Relaxed surfaces of Nb4AlC3 (P63/mmc)

Miller indices refer to the conventional cell with roughly a = 3.1 Å, c = 24.2 Å. A slab's termination, or an adsorbate's site, needn't be the most stable one. Unless it was free, the lattice is the bulk crystal's, which may come from another functional.

A (10-17) slab (10 Al, 30 C and 40 Nb atoms), relaxed in r2SCAN with the first 27 atoms held:
80
Lattice="3.1422 0 0 1.5711 30.8588 0 0 0 25.3061" pbc="T T F"
Nb 1.571 14.523 10.714
C 3.142 16.098 10.797
Nb 1.571 17.589 10.814
C 3.142 24.871 10.762
Nb 1.571 29.672 11.071
Al 3.142 19.924 11.493
Nb 3.142 22.82 11.46
C 1.571 27.499 11.672
Nb 1.571 1.319 11.884
Al 1.571 4.215 11.85
Nb 1.571 25.326 12.273
Nb 3.142 6.551 12.53
C 1.571 8.041 12.546
Nb 3.142 9.617 12.629
C 3.142 30.128 12.581
C 1.571 11.23 12.742
Nb 3.142 12.843 12.855
C 1.571 14.418 12.938
C 1.571 23.191 12.903
Nb 3.142 15.909 12.954
Nb 3.142 27.993 13.212
Al 1.571 18.245 13.634
Nb 1.571 21.141 13.601
C 3.142 25.819 13.813
Al 3.142 2.535 13.991
Nb 1.571 30.498 14.025
Nb 3.142 23.646 14.414
C 1.571 30.637 7.517
Al 1.571 7.509 7.698
Nb 1.571 4.552 7.759
C 1.571 11.411 8.169
Nb 1.571 28.753 8.197
C 1.571 2.685 8.336
Nb 3.142 9.97 8.294
C 1.571 14.586 8.404
Nb 3.142 13.015 8.488
C 1.571 17.757 8.527
Nb 1.571 0.459 8.744
Nb 3.142 16.121 8.667
C 1.571 26.513 8.728
Nb 3.142 19.14 8.809
Al 1.571 21.45 9.445
Nb 1.571 24.589 9.367
C 3.142 29.184 9.529
Al 3.142 5.87 9.691
Nb 3.142 2.984 9.769
Nb 3.142 27.011 10.146
C 3.142 0.95 10.404
Nb 1.571 8.219 10.411
C 3.142 9.719 10.41
Nb 1.571 11.287 10.507
C 3.142 12.922 10.576
Nb 1.571 4.877 14.655
C 3.142 6.392 14.714
Nb 1.571 7.958 14.746
C 1.571 28.445 14.767
C 3.142 9.551 14.906
Nb 1.571 11.182 14.976
C 3.142 12.747 15.075
Nb 1.571 14.246 15.076
C 3.142 21.51 15.082
Nb 1.571 26.261 15.299
Nb 3.142 19.445 15.744
Al 3.142 16.587 15.814
C 1.571 24.118 16.01
Al 1.571 0.994 16.054
Nb 3.142 28.682 16.143
Nb 1.571 21.913 16.493
Nb 3.142 3.324 16.668
Nb 3.142 6.35 16.82
C 3.142 26.693 16.797
C 1.571 4.711 16.945
Nb 3.142 9.453 16.993
C 1.571 7.884 17.076
C 1.571 19.853 17.149
Nb 3.142 12.503 17.192
C 1.571 11.061 17.313
Nb 3.142 24.702 17.291
Al 1.571 14.967 17.793
Nb 1.571 17.953 17.752
